Relaxed structures from a DFT study of the bcc W(110) / 4 atomic planes of hcp Ti(0001) / hcp Ru(0001) junction

They can include metastable forms and reference structures, such as a clean host or a free molecule. Learned potentials proposed many of the starting structures, and made any amorphous part.

The stack (Ru60Ti36W50), relaxed in r2SCAN under constraints:
146
Lattice="5.275 0 0 -2.5977 13.6815 0 0 0 42" pbc="T T F"
W 3.826 0.684 6.5
W 0.929 2.052 6.5
W 3.307 3.42 6.5
W 0.41 4.789 6.5
W 2.787 6.157 6.5
W -0.11 7.525 6.5
W 2.268 8.893 6.5
W -0.63 10.261 6.5
W 1.748 11.629 6.5
W -1.149 12.997 6.5
W 0 0 8.726
W 2.378 1.368 8.726
W -0.52 2.736 8.726
W 1.858 4.104 8.726
W -1.039 5.473 8.726
W 1.339 6.841 8.726
W -1.559 8.209 8.726
W 0.819 9.577 8.726
W -2.078 10.945 8.726
W 0.3 12.313 8.726
W 3.823 0.693 10.954
W 0.921 2.06 10.957
W 3.298 3.424 10.964
W 0.406 4.79 10.964
W 2.79 6.152 10.963
W -0.102 7.518 10.961
W 2.277 8.886 10.955
W -0.625 10.254 10.952
W 1.747 11.627 10.952
W -1.149 13.003 10.954
W 0.301 12.315 13.149
W 2.358 1.368 13.177
W 4.742 2.742 13.187
W 1.847 4.107 13.198
W 4.235 5.471 13.2
W 1.349 6.835 13.193
W -1.545 8.2 13.178
W 0.838 9.574 13.167
W -2.068 10.952 13.157
W 2.666 13.679 13.159
W -0.557 10.245 15.329
W 3.75 0.702 15.353
W 0.846 2.055 15.39
W 3.246 3.418 15.413
W 0.389 4.788 15.423
W 2.809 6.16 15.418
W -0.049 7.528 15.402
W 2.347 8.895 15.377
W 1.77 11.63 15.384
W -1.178 13.004 15.393
Ti 1.929 1.045 17.623
Ti 4.491 2.558 17.65
Ti -1.313 8.378 17.629
Ti 1.237 9.85 17.572
Ti -1.377 11.356 17.576
Ti 1.746 4.018 17.668
Ti -1.037 5.47 17.663
Ti 1.456 6.93 17.664
Ti 1.823 13.251 17.654
Ti 0.813 2.399 19.931
Ti 3.311 6.904 19.945
Ti 0.637 8.455 19.919
Ti 3.286 9.946 19.884
Ti 0.802 11.53 19.855
Ti -1.73 13.114 19.898
Ti 3.467 0.968 19.961
Ti 3.422 3.905 19.961
Ti 0.7 5.402 19.965
Ti -0.965 11.527 22.109
Ti 1.664 13.01 22.124
Ti 1.645 0.898 22.18
Ti 4.308 2.43 22.201
Ti 1.636 3.912 22.189
Ti -1.018 5.458 22.205
Ti 1.607 6.983 22.184
Ti -1.048 8.474 22.173
Ti 1.615 10.021 22.157
Ti 3.451 0.901 24.449
Ti -1.818 10.043 24.435
Ti 0.742 11.491 24.449
Ti -1.908 13.092 24.436
Ti 0.737 2.352 24.476
Ti 3.342 3.981 24.47
Ti 0.811 5.468 24.462
Ti 3.365 6.924 24.468
Ti 0.71 8.551 24.45
Ru -0.139 0.9 26.627
Ru 2.407 0.897 26.582
Ru 3.883 3.112 26.596
Ru 1.222 3.277 26.598
Ru -0.22 5.459 26.592
Ru 2.511 5.466 26.632
Ru 1.253 7.674 26.588
Ru -1.405 7.838 26.592
Ru -0.115 10.027 26.623
Ru 2.431 10.018 26.577
Ru -1.369 12.236 26.575
Ru 1.247 12.394 26.584
Ru 1.178 1.675 28.808
Ru 3.802 1.658 28.805
Ru -0.136 3.946 28.8
Ru 2.511 3.938 28.811
Ru 1.177 6.221 28.807
Ru 3.828 6.237 28.81
Ru -0.114 8.499 28.805
Ru 2.513 8.507 28.794
Ru -1.447 10.781 28.803
Ru 1.204 10.797 28.804
Ru -0.111 13.065 28.792
Ru 2.537 13.058 28.806
Ru -0.143 0.905 30.932
Ru 2.493 0.904 30.945
Ru 1.183 3.187 30.946
Ru 3.821 3.184 30.948
Ru -0.131 5.466 30.947
Ru 2.508 5.466 30.934
Ru -1.442 7.749 30.945
Ru 1.196 7.746 30.946
Ru -0.116 10.027 30.931
Ru 2.52 10.027 30.945
Ru -1.428 12.306 30.944
Ru 1.209 12.308 30.944
Ru 1.181 1.667 33.102
Ru 3.818 1.667 33.102
Ru -0.132 3.947 33.102
Ru 2.506 3.947 33.102
Ru 1.194 6.227 33.102
Ru 3.831 6.227 33.102
Ru -0.118 8.507 33.102
Ru 2.519 8.507 33.102
Ru -1.43 10.788 33.102
Ru 1.207 10.788 33.102
Ru -0.105 13.068 33.102
Ru 2.533 13.068 33.102
Ru -0.139 0.907 35.263
Ru 2.498 0.907 35.263
Ru 1.186 3.188 35.263
Ru 3.824 3.188 35.263
Ru -0.126 5.468 35.263
Ru 2.512 5.468 35.263
Ru -1.438 7.748 35.263
Ru 1.2 7.748 35.263
Ru -0.113 10.028 35.263
Ru 2.525 10.028 35.263
Ru -1.425 12.309 35.263
Ru 1.213 12.309 35.263

The stack (Ru60Ti36W50), relaxed in r2SCAN under constraints:
146
Lattice="5.275 0 0 -2.5977 13.6815 0 0 0 42" pbc="T T F"
W 3.826 0.684 6.5
W 0.929 2.052 6.5
W 3.307 3.42 6.5
W 0.41 4.789 6.5
W 2.787 6.157 6.5
W -0.11 7.525 6.5
W 2.268 8.893 6.5
W -0.63 10.261 6.5
W 1.748 11.629 6.5
W -1.149 12.997 6.5
W 0 0 8.726
W 2.378 1.368 8.726
W -0.52 2.736 8.726
W 1.858 4.104 8.726
W -1.039 5.473 8.726
W 1.339 6.841 8.726
W -1.559 8.209 8.726
W 0.819 9.577 8.726
W -2.078 10.945 8.726
W 0.3 12.313 8.726
W 3.819 0.692 10.957
W 0.92 2.056 10.963
W 3.303 3.422 10.964
W 0.411 4.784 10.962
W 2.795 6.151 10.961
W -0.1 7.518 10.955
W 2.272 8.886 10.952
W -0.63 10.259 10.952
W 1.748 11.634 10.954
W -1.152 13.007 10.954
W -2.076 10.948 13.149
W 5.256 -0.001 13.176
W 2.364 1.373 13.186
W 4.744 2.739 13.197
W 1.857 4.104 13.199
W -1.029 5.468 13.193
W 1.352 6.832 13.177
W -1.54 8.207 13.166
W 0.829 9.585 13.158
W 0.289 12.311 13.158
W 2.34 8.876 15.329
W 3.744 0.69 15.384
W 0.866 2.05 15.411
W 3.285 3.421 15.421
W 0.428 4.791 15.417
W 2.845 6.161 15.402
W -0.031 7.527 15.376
W -0.606 10.265 15.381
W 1.722 11.636 15.393
W -1.221 13.014 15.358
Ti 2.101 1.179 17.646
Ti 1.578 7.009 17.639
Ti -1.15 8.476 17.571
Ti 1.502 9.985 17.567
Ti 2.211 13.353 17.619
Ti 4.631 2.646 17.674
Ti 1.856 4.098 17.658
Ti -0.929 5.558 17.662
Ti -0.602 11.857 17.679
Ti 3.689 1 19.927
Ti 1.048 2.544 19.948
Ti 0.912 5.509 19.939
Ti 3.537 7.082 19.912
Ti 0.877 8.6 19.881
Ti -1.627 10.112 19.853
Ti 1.178 11.744 19.881
Ti 3.569 4.04 19.964
Ti -1.544 13.299 19.961
Ti 1.838 7.106 22.146
Ti 1.912 10.161 22.132
Ti -0.718 11.636 22.091
Ti 1.912 1.068 22.213
Ti 4.531 2.536 22.164
Ti 1.844 4.084 22.23
Ti -0.783 5.605 22.198
Ti -0.794 8.644 22.181
Ti 1.895 13.195 22.204
Ti 1.038 8.613 24.43
Ti -1.626 10.238 24.448
Ti 0.942 11.659 24.446
Ti -1.573 13.152 24.436
Ti 3.647 1.106 24.478
Ti 0.926 2.54 24.481
Ti 3.674 4.037 24.456
Ti 0.992 5.684 24.472
Ti 3.561 7.113 24.454
Ru 3.164 0.187 26.633
Ru 0.506 0.359 26.622
Ru 1.99 2.576 26.631
Ru 0.541 4.747 26.63
Ru 3.154 4.921 26.627
Ru -0.639 7.138 26.615
Ru 3.19 9.312 26.619
Ru 0.531 9.48 26.616
Ru 2.013 11.7 26.608
Ru 4.522 2.567 26.663
Ru 1.897 7.13 26.653
Ru -0.728 11.689 26.651
Ru 0.583 1.811 28.826
Ru 3.208 1.794 28.831
Ru -0.751 4.096 28.827
Ru 1.897 4.088 28.814
Ru 0.583 6.357 28.824
Ru 3.233 6.374 28.821
Ru -0.728 8.649 28.807
Ru 1.9 8.657 28.82
Ru -2.042 10.916 28.822
Ru 0.609 10.933 28.819
Ru -0.725 13.215 28.824
Ru 1.925 13.207 28.81
Ru 0.564 0.287 30.969
Ru 3.201 0.283 30.969
Ru 1.892 2.566 30.968
Ru 4.528 2.567 30.955
Ru 0.577 4.846 30.969
Ru 3.214 4.85 30.97
Ru -0.733 7.128 30.966
Ru 1.903 7.128 30.952
Ru 0.59 9.409 30.967
Ru 3.227 9.405 30.967
Ru -0.721 11.687 30.951
Ru 1.918 11.687 30.965
Ru 0.566 1.805 33.124
Ru 3.204 1.805 33.124
Ru -0.746 4.085 33.124
Ru 1.892 4.085 33.124
Ru 0.58 6.366 33.124
Ru 3.217 6.366 33.124
Ru -0.732 8.646 33.124
Ru 1.905 8.646 33.124
Ru -2.045 10.926 33.124
Ru 0.593 10.926 33.124
Ru -0.719 13.206 33.124
Ru 1.918 13.206 33.124
Ru 0.561 0.284 35.285
Ru 3.198 0.284 35.285
Ru 1.886 2.565 35.285
Ru 4.524 2.565 35.285
Ru 0.574 4.845 35.285
Ru 3.211 4.845 35.285
Ru -0.738 7.125 35.285
Ru 1.899 7.125 35.285
Ru 0.587 9.405 35.285
Ru 3.225 9.405 35.285
Ru -0.725 11.686 35.285
Ru 1.913 11.686 35.285

The stack (Ru59Ti36W50), relaxed in r2SCAN under constraints:
145
Lattice="5.275 0 0 -2.5977 13.6815 0 0 0 42" pbc="T T F"
W 3.826 0.684 6.5
W 0.929 2.052 6.5
W 3.307 3.42 6.5
W 0.41 4.789 6.5
W 2.787 6.157 6.5
W -0.11 7.525 6.5
W 2.268 8.893 6.5
W -0.63 10.261 6.5
W 1.748 11.629 6.5
W -1.149 12.997 6.5
W 0 0 8.726
W 2.378 1.368 8.726
W -0.52 2.736 8.726
W 1.858 4.104 8.726
W -1.039 5.473 8.726
W 1.339 6.841 8.726
W -1.559 8.209 8.726
W 0.819 9.577 8.726
W -2.078 10.945 8.726
W 0.3 12.313 8.726
W 3.827 0.69 10.954
W 0.926 2.062 10.955
W 3.3 3.428 10.957
W 0.401 4.792 10.963
W 2.784 6.158 10.964
W -0.108 7.52 10.962
W 2.275 8.887 10.96
W -0.619 10.255 10.955
W 1.753 11.623 10.951
W -1.15 12.996 10.952
W 0.003 0.005 13.151
W 2.369 1.367 13.159
W 4.736 2.736 13.177
W 1.845 4.11 13.187
W 4.225 5.476 13.196
W 1.337 6.84 13.199
W -1.548 8.204 13.192
W 0.833 9.568 13.176
W -2.06 10.943 13.165
W 0.309 12.323 13.158
W 1.821 11.613 15.323
W 3.799 0.697 15.397
W 0.859 2.068 15.364
W 3.226 3.429 15.384
W 0.348 4.785 15.413
W 2.764 6.157 15.422
W -0.09 7.526 15.416
W 2.323 8.897 15.401
W -0.552 10.266 15.375
W -1.127 13.005 15.381
Ti 0.953 12.712 17.542
Ti 4.297 2.43 17.619
Ti -1.456 8.274 17.645
Ti 1.048 9.744 17.639
Ti -1.684 11.196 17.563
Ti 1.441 0.908 17.704
Ti 1.581 3.909 17.651
Ti 4.114 5.371 17.668
Ti 1.332 6.829 17.668
Ti -2.191 12.817 19.828
Ti 3.292 0.797 19.85
Ti 0.354 8.259 19.928
Ti 3.019 9.761 19.898
Ti 0.371 11.373 19.87
Ti 0.521 2.394 20.002
Ti 3.104 3.735 19.979
Ti 0.505 5.234 19.963
Ti 3.08 6.745 19.965
Ti 1.371 0.671 22.029
Ti 1.322 9.857 22.113
Ti -1.321 11.35 22.11
Ti 1.378 12.944 22.112
Ti 3.9 2.27 22.17
Ti 3.976 5.217 22.167
Ti 1.304 6.81 22.16
Ti -1.314 8.29 22.184
Ti 1.459 3.818 22.317
Ti 2.992 0.731 24.415
Ti 0.267 2.259 24.392
Ti 0.279 5.261 24.419
Ti 3.002 6.781 24.447
Ti 0.59 8.369 24.399
Ti 3.142 9.799 24.393
Ti 0.479 11.43 24.374
Ti -2.065 12.899 24.363
Ti 2.701 3.753 25.571
Ru 1.169 1.474 26.453
Ru -0.066 3.772 26.54
Ru 1.194 6.083 26.49
Ru -0.254 8.303 26.55
Ru 2.448 8.34 26.545
Ru 1.19 10.56 26.491
Ru -1.469 10.695 26.505
Ru -0.18 12.915 26.539
Ru 2.388 12.923 26.544
Ru 3.793 1.589 26.567
Ru 3.836 5.974 26.562
Ru -0.166 2.258 28.713
Ru 2.443 2.285 28.703
Ru 1.183 4.533 28.714
Ru 3.769 4.511 28.716
Ru -0.155 6.809 28.733
Ru 2.479 6.802 28.721
Ru -1.488 9.108 28.733
Ru 1.141 9.091 28.721
Ru -0.16 11.372 28.727
Ru 2.472 11.383 28.716
Ru -1.485 13.654 28.718
Ru 1.154 13.665 28.744
Ru 1.134 1.498 30.854
Ru 3.774 1.502 30.861
Ru -0.169 3.774 30.858
Ru 2.467 3.772 30.859
Ru 3.789 6.05 30.858
Ru 1.152 6.052 30.863
Ru -0.165 8.334 30.865
Ru 2.472 8.333 30.853
Ru -1.478 10.62 30.866
Ru 1.159 10.617 30.859
Ru -0.156 12.897 30.856
Ru 2.485 12.902 30.867
Ru -0.179 2.255 33.018
Ru 2.458 2.255 33.018
Ru 1.146 4.535 33.018
Ru 3.784 4.535 33.018
Ru -0.166 6.816 33.018
Ru 2.471 6.816 33.018
Ru -1.478 9.096 33.018
Ru 1.159 9.096 33.018
Ru -0.153 11.376 33.018
Ru 2.485 11.376 33.018
Ru -1.465 13.656 33.018
Ru 1.173 13.656 33.018
Ru 1.138 1.496 35.179
Ru 3.776 1.496 35.179
Ru -0.174 3.776 35.179
Ru 2.464 3.776 35.179
Ru 1.152 6.056 35.179
Ru 3.789 6.056 35.179
Ru -0.16 8.337 35.179
Ru 2.477 8.337 35.179
Ru -1.472 10.617 35.179
Ru 1.165 10.617 35.179
Ru -0.147 12.897 35.179
Ru 2.49 12.897 35.179

The stack (Ru60Ti36W50), relaxed in r2SCAN under constraints:
146
Lattice="5.275 0 0 -2.5977 13.6815 0 0 0 42" pbc="T T F"
W 3.826 0.684 6.5
W 0.929 2.052 6.5
W 3.307 3.42 6.5
W 0.41 4.789 6.5
W 2.787 6.157 6.5
W -0.11 7.525 6.5
W 2.268 8.893 6.5
W -0.63 10.261 6.5
W 1.748 11.629 6.5
W -1.149 12.997 6.5
W 0 0 8.726
W 2.378 1.368 8.726
W -0.52 2.736 8.726
W 1.858 4.104 8.726
W -1.039 5.473 8.726
W 1.339 6.841 8.726
W -1.559 8.209 8.726
W 0.819 9.577 8.726
W -2.078 10.945 8.726
W 0.3 12.313 8.726
W 3.819 0.69 10.96
W 0.927 2.057 10.962
W 3.31 3.419 10.964
W 0.418 4.785 10.963
W 2.795 6.149 10.957
W -0.106 7.516 10.954
W 2.267 8.887 10.954
W -0.629 10.263 10.952
W 1.744 11.636 10.951
W -1.158 13.004 10.955
W 5.261 0.009 13.176
W 2.367 1.373 13.192
W -0.518 2.737 13.198
W 1.868 4.103 13.197
W -1.025 5.467 13.187
W 1.359 6.839 13.175
W -1.549 8.212 13.159
W 0.818 9.575 13.15
W 3.188 10.938 13.157
W 0.282 12.315 13.166
W -0.032 7.506 15.349
W 1.675 11.644 15.327
W 3.767 0.681 15.399
W 0.906 2.051 15.415
W 3.326 3.42 15.421
W 0.471 4.791 15.412
W 2.868 6.156 15.388
W 2.3 8.886 15.394
W -0.648 10.259 15.384
W -1.228 12.994 15.375
Ti -0.78 5.669 17.644
Ti 1.745 7.145 17.619
Ti 2.521 10.559 17.572
Ti -0.133 12.058 17.571
Ti 2.448 13.503 17.631
Ti 2.271 1.302 17.651
Ti 4.727 2.739 17.664
Ti 1.986 4.168 17.673
Ti -0.718 8.605 17.651
Ti 2.818 8.762 19.839
Ti 0.312 10.359 19.797
Ti 0.437 1.312 19.905
Ti 0.282 4.314 19.918
Ti 2.905 5.833 19.894
Ti -2.186 11.941 19.945
Ti 0.492 13.476 19.884
Ti 3.009 2.804 20.047
Ti 0.256 7.235 20.044
Ti -0.639 8.992 22.089
Ti 2.029 10.246 22.08
Ti -0.347 11.903 22.115
Ti 2.07 1.116 22.178
Ti -0.393 2.759 22.185
Ti 1.984 4.402 22.168
Ti -0.644 5.649 22.187
Ti 2.224 7.341 22.17
Ti 2.093 13.511 22.159
Ti 2.976 2.76 24.291
Ti 0.333 7.328 24.265
Ti 3.01 11.856 24.257
Ti 0.335 1.225 24.499
Ti 2.964 5.793 24.503
Ti 0.365 10.346 24.451
Ti 0.336 4.272 24.596
Ti 2.999 8.837 24.566
Ti 0.371 13.379 24.581
Ru -1 11.129 26.444
Ru 1.69 2.006 26.482
Ru 4.244 2.009 26.482
Ru 2.967 4.22 26.48
Ru -0.936 6.571 26.472
Ru 1.616 6.573 26.481
Ru 0.345 8.783 26.453
Ru 1.716 11.128 26.452
Ru -2.278 13.337 26.473
Ru 0.333 4.268 26.884
Ru 2.986 8.832 26.871
Ru 0.362 13.382 26.876
Ru 0.332 1.23 28.815
Ru 2.982 5.792 28.815
Ru 0.358 10.352 28.812
Ru 2.97 1.26 28.864
Ru 1.683 3.494 28.868
Ru 4.266 3.494 28.868
Ru 0.345 5.823 28.865
Ru -0.941 8.057 28.861
Ru 1.642 8.057 28.86
Ru 2.997 10.383 28.86
Ru -0.983 12.615 28.863
Ru 1.711 12.614 28.863
Ru 1.642 1.982 30.981
Ru 4.295 1.985 30.981
Ru 0.338 4.27 30.999
Ru 2.974 4.278 30.981
Ru -0.983 6.545 30.979
Ru 1.671 6.548 30.98
Ru 0.35 8.839 30.977
Ru 2.989 8.83 30.996
Ru -0.953 11.106 30.978
Ru 1.668 11.104 30.978
Ru -2.274 13.398 30.98
Ru 0.364 13.39 30.997
Ru 0.327 1.228 33.143
Ru 2.964 1.228 33.143
Ru 1.652 3.508 33.143
Ru 4.29 3.508 33.143
Ru 0.34 5.788 33.143
Ru 2.978 5.788 33.143
Ru -0.972 8.069 33.143
Ru 1.666 8.069 33.143
Ru 0.353 10.349 33.143
Ru 2.991 10.349 33.143
Ru -0.959 12.629 33.143
Ru 1.679 12.629 33.143
Ru 1.647 1.987 35.303
Ru 4.284 1.987 35.303
Ru 0.334 4.268 35.303
Ru 2.972 4.268 35.303
Ru -0.978 6.548 35.303
Ru 1.66 6.548 35.303
Ru 0.348 8.828 35.303
Ru 2.985 8.828 35.303
Ru -0.964 11.108 35.303
Ru 1.673 11.108 35.303
Ru -2.276 13.389 35.303
Ru 0.361 13.389 35.303

The stack (Ru60Ti36W50), relaxed in r2SCAN under constraints:
146
Lattice="5.275 0 0 -2.5977 13.6815 0 0 0 42" pbc="T T F"
W 3.826 0.684 6.5
W 0.929 2.052 6.5
W 3.307 3.42 6.5
W 0.41 4.789 6.5
W 2.787 6.157 6.5
W -0.11 7.525 6.5
W 2.268 8.893 6.5
W -0.63 10.261 6.5
W 1.748 11.629 6.5
W -1.149 12.997 6.5
W 0 0 8.726
W 2.378 1.368 8.726
W -0.52 2.736 8.726
W 1.858 4.104 8.726
W -1.039 5.473 8.726
W 1.339 6.841 8.726
W -1.559 8.209 8.726
W 0.819 9.577 8.726
W -2.078 10.945 8.726
W 0.3 12.313 8.726
W 3.826 0.689 10.952
W 0.925 2.061 10.953
W 3.299 3.427 10.956
W 0.401 4.792 10.963
W 2.784 6.158 10.963
W -0.108 7.519 10.962
W 2.275 8.886 10.96
W -0.621 10.253 10.954
W 1.752 11.621 10.95
W -1.15 12.994 10.951
W 0.001 0.001 13.145
W 2.367 1.365 13.156
W 4.736 2.735 13.174
W 1.845 4.109 13.184
W 4.225 5.474 13.195
W 1.338 6.838 13.197
W -1.548 8.203 13.191
W 0.832 9.567 13.174
W -2.06 10.941 13.164
W 0.309 12.319 13.154
W 0.853 2.07 15.349
W 1.82 11.613 15.325
W 3.797 0.69 15.389
W 3.224 3.421 15.386
W 0.349 4.785 15.409
W 2.767 6.155 15.419
W -0.089 7.526 15.415
W 2.328 8.895 15.399
W -0.55 10.262 15.373
W -1.128 12.998 15.38
Ti 4.313 2.415 17.619
Ti 1.598 3.929 17.648
Ti 1.062 9.74 17.625
Ti -1.663 11.216 17.57
Ti 0.998 12.721 17.571
Ti 1.525 0.938 17.652
Ti 4.123 5.384 17.666
Ti 1.343 6.837 17.66
Ti -1.441 8.298 17.664
Ti 3.251 0.803 19.895
Ti 3.197 3.753 19.939
Ti 3.005 9.821 19.919
Ti 0.394 11.301 19.885
Ti -2.089 12.888 19.868
Ti 0.575 2.341 19.962
Ti 0.519 5.278 19.962
Ti 3.078 6.761 19.969
Ti 0.421 8.263 19.952
Ti 1.38 0.712 22.12
Ti 1.394 12.879 22.1
Ti 4.017 2.259 22.181
Ti 1.403 3.789 22.197
Ti 4.031 5.284 22.188
Ti 1.351 6.826 22.205
Ti -1.297 8.338 22.176
Ti 1.342 9.85 22.175
Ti -1.287 11.382 22.15
Ti 3.16 0.746 24.457
Ti 0.466 2.199 24.469
Ti 3.09 3.823 24.486
Ti 0.545 5.308 24.49
Ti 3.108 6.767 24.479
Ti 0.445 8.394 24.481
Ti 3.183 9.877 24.469
Ti 0.475 11.343 24.455
Ti -2.178 12.949 24.457
Ru 2.131 0.736 26.555
Ru 4.865 0.743 26.596
Ru 3.612 2.947 26.577
Ru 0.955 3.117 26.563
Ru -0.496 5.298 26.576
Ru 2.242 5.305 26.608
Ru 0.985 7.509 26.575
Ru 3.604 7.68 26.567
Ru -0.384 9.87 26.6
Ru 2.154 9.859 26.565
Ru -1.641 12.072 26.56
Ru 0.98 12.237 26.553
Ru 0.9 1.518 28.823
Ru 3.531 1.49 28.824
Ru -0.406 3.785 28.813
Ru 2.247 3.78 28.827
Ru 0.906 6.053 28.827
Ru 3.55 6.08 28.83
Ru -0.378 8.342 28.824
Ru 2.243 8.346 28.812
Ru -1.718 10.613 28.822
Ru 0.926 10.64 28.826
Ru -0.381 12.905 28.805
Ru 2.273 12.902 28.82
Ru -0.411 2.266 30.98
Ru 2.227 2.263 30.996
Ru 0.913 4.544 30.983
Ru 3.554 4.543 30.982
Ru -0.398 6.826 30.998
Ru 2.24 6.828 30.982
Ru -1.711 9.105 30.981
Ru 0.929 9.105 30.981
Ru -0.385 11.389 30.979
Ru 2.253 11.386 30.996
Ru -1.695 13.664 30.979
Ru 0.939 13.664 30.979
Ru 0.904 1.504 33.126
Ru 3.541 1.504 33.126
Ru -0.408 3.784 33.126
Ru 2.229 3.784 33.126
Ru 0.917 6.064 33.126
Ru 3.555 6.064 33.126
Ru -0.395 8.345 33.126
Ru 2.242 8.345 33.126
Ru -1.707 10.625 33.126
Ru 0.93 10.625 33.126
Ru -0.382 12.905 33.126
Ru 2.256 12.905 33.126
Ru -0.414 2.263 35.286
Ru 2.223 2.263 35.286
Ru 0.911 4.543 35.286
Ru 3.549 4.543 35.286
Ru -0.401 6.824 35.286
Ru 2.237 6.824 35.286
Ru -1.713 9.104 35.286
Ru 0.925 9.104 35.286
Ru -0.387 11.384 35.286
Ru 2.25 11.384 35.286
Ru -1.7 13.664 35.286
Ru 0.938 13.664 35.286

The stack (Ru60Ti36W50, net moment 0.9 μB), relaxed in r2SCAN under constraints:
146
Lattice="5.275 0 0 -2.5977 13.6815 0 0 0 42" pbc="T T F"
W 3.826 0.684 6.5
W 0.929 2.052 6.5
W 3.307 3.42 6.5
W 0.41 4.789 6.5
W 2.787 6.157 6.5
W -0.11 7.525 6.5
W 2.268 8.893 6.5
W -0.63 10.261 6.5
W 1.748 11.629 6.5
W -1.149 12.997 6.5
W 0 0 8.726
W 2.378 1.368 8.726
W -0.52 2.736 8.726
W 1.858 4.104 8.726
W -1.039 5.473 8.726
W 1.339 6.841 8.726
W -1.559 8.209 8.726
W 0.819 9.577 8.726
W -2.078 10.945 8.726
W 0.3 12.313 8.726
W 3.819 0.69 10.96
W 0.927 2.057 10.961
W 3.31 3.419 10.963
W 0.418 4.785 10.962
W 2.796 6.149 10.956
W -0.106 7.516 10.953
W 2.267 8.888 10.952
W -0.628 10.263 10.951
W 1.744 11.636 10.951
W -1.158 13.005 10.954
W 0.818 9.575 13.148
W 5.262 0.009 13.175
W 2.368 1.373 13.191
W -0.518 2.737 13.196
W 1.868 4.103 13.195
W -1.025 5.467 13.185
W 1.359 6.839 13.173
W -1.549 8.213 13.157
W 3.188 10.939 13.155
W 0.282 12.316 13.164
W -0.032 7.506 15.345
W 1.676 11.644 15.325
W 3.77 0.68 15.397
W 0.907 2.051 15.413
W 3.327 3.42 15.419
W 0.471 4.791 15.41
W 2.868 6.157 15.387
W 2.299 8.887 15.391
W -0.649 10.26 15.381
W -1.225 12.992 15.376
Ti 2.274 1.306 17.647
Ti -0.781 5.667 17.641
Ti 1.739 7.147 17.618
Ti -0.733 8.592 17.642
Ti 2.548 10.57 17.564
Ti -0.113 12.052 17.577
Ti 2.461 13.507 17.627
Ti 4.728 2.739 17.663
Ti 1.986 4.168 17.672
Ti 2.813 8.76 19.835
Ti 0.291 10.334 19.789
Ti 0.445 1.32 19.905
Ti 0.278 4.318 19.917
Ti 2.903 5.837 19.893
Ti 0.498 13.493 19.886
Ti 3.011 2.804 20.049
Ti 0.25 7.235 20.045
Ti -2.192 11.952 19.951
Ti -0.645 8.989 22.093
Ti 2.028 10.241 22.079
Ti -0.337 11.905 22.111
Ti 2.07 1.116 22.182
Ti -0.392 2.759 22.186
Ti 1.982 4.402 22.167
Ti -0.647 5.647 22.188
Ti 2.221 7.34 22.17
Ti 2.094 13.52 22.161
Ti 2.975 2.761 24.292
Ti 0.331 7.327 24.266
Ti 3.01 11.855 24.253
Ti 0.365 10.345 24.45
Ti 0.335 1.226 24.503
Ti 2.963 5.793 24.504
Ti 0.334 4.272 24.597
Ti 2.996 8.836 24.567
Ti 0.37 13.376 24.582
Ru -0.999 11.131 26.443
Ru 1.691 2.008 26.484
Ru 4.245 2.011 26.485
Ru 2.968 4.222 26.48
Ru -0.935 6.574 26.473
Ru 1.617 6.576 26.482
Ru 0.346 8.786 26.453
Ru 1.717 11.13 26.452
Ru -2.278 13.338 26.474
Ru 0.334 4.27 26.885
Ru 2.987 8.834 26.872
Ru 0.362 13.382 26.877
Ru 0.332 1.23 28.816
Ru 2.983 5.793 28.816
Ru 0.359 10.353 28.812
Ru 2.97 1.26 28.865
Ru 1.683 3.495 28.868
Ru 4.266 3.495 28.868
Ru 0.345 5.824 28.866
Ru -0.941 8.058 28.861
Ru 1.643 8.057 28.861
Ru 2.997 10.384 28.86
Ru -0.982 12.615 28.863
Ru 1.712 12.615 28.863
Ru 1.642 1.983 30.981
Ru 4.295 1.985 30.982
Ru 0.338 4.27 30.999
Ru 2.974 4.279 30.981
Ru -0.983 6.546 30.98
Ru 1.671 6.548 30.98
Ru 0.35 8.839 30.977
Ru 2.989 8.831 30.996
Ru -0.953 11.106 30.978
Ru 1.668 11.104 30.978
Ru -2.274 13.398 30.98
Ru 0.364 13.39 30.997
Ru 0.327 1.228 33.143
Ru 2.964 1.228 33.143
Ru 1.652 3.508 33.143
Ru 4.29 3.508 33.143
Ru 0.34 5.788 33.143
Ru 2.978 5.788 33.143
Ru -0.972 8.069 33.143
Ru 1.666 8.069 33.143
Ru 0.353 10.349 33.143
Ru 2.991 10.349 33.143
Ru -0.959 12.629 33.143
Ru 1.679 12.629 33.143
Ru 1.647 1.987 35.303
Ru 4.284 1.987 35.303
Ru 0.334 4.268 35.303
Ru 2.972 4.268 35.303
Ru -0.978 6.548 35.303
Ru 1.66 6.548 35.303
Ru 0.348 8.828 35.303
Ru 2.985 8.828 35.303
Ru -0.964 11.108 35.303
Ru 1.673 11.108 35.303
Ru -2.276 13.389 35.303
Ru 0.361 13.389 35.303

One of the parted halves (W50), relaxed in r2SCAN with the first 20 atoms held:
50
Lattice="5.275 0 0 -2.5977 13.6815 0 0 0 42" pbc="T T F"
W 3.826 0.684 6.5
W 0.929 2.052 6.5
W 3.307 3.42 6.5
W 0.41 4.789 6.5
W 2.787 6.157 6.5
W -0.11 7.525 6.5
W 2.268 8.893 6.5
W -0.63 10.261 6.5
W 1.748 11.629 6.5
W -1.149 12.997 6.5
W 0 0 8.726
W 2.378 1.368 8.726
W -0.52 2.736 8.726
W 1.858 4.104 8.726
W -1.039 5.473 8.726
W 1.339 6.841 8.726
W -1.559 8.209 8.726
W 0.819 9.577 8.726
W -2.078 10.945 8.726
W 0.3 12.313 8.726
W 3.826 0.684 10.954
W 0.929 2.052 10.954
W 3.307 3.421 10.954
W 0.409 4.789 10.953
W 2.787 6.157 10.953
W -0.11 7.525 10.953
W 2.268 8.893 10.953
W -0.63 10.261 10.953
W 1.748 11.629 10.954
W -1.149 12.997 10.953
W 0 0 13.187
W 2.378 1.368 13.187
W -0.519 2.736 13.187
W 1.858 4.105 13.187
W -1.039 5.473 13.187
W 1.339 6.841 13.187
W -1.559 8.209 13.187
W 0.819 9.577 13.187
W -2.078 10.945 13.187
W 0.299 12.314 13.187
W 3.826 0.684 15.324
W 0.929 2.053 15.324
W 3.307 3.42 15.324
W 0.41 4.79 15.324
W 2.788 6.157 15.324
W -0.11 7.526 15.324
W 2.268 8.893 15.324
W -0.63 10.261 15.324
W 1.748 11.629 15.324
W -1.15 12.998 15.324
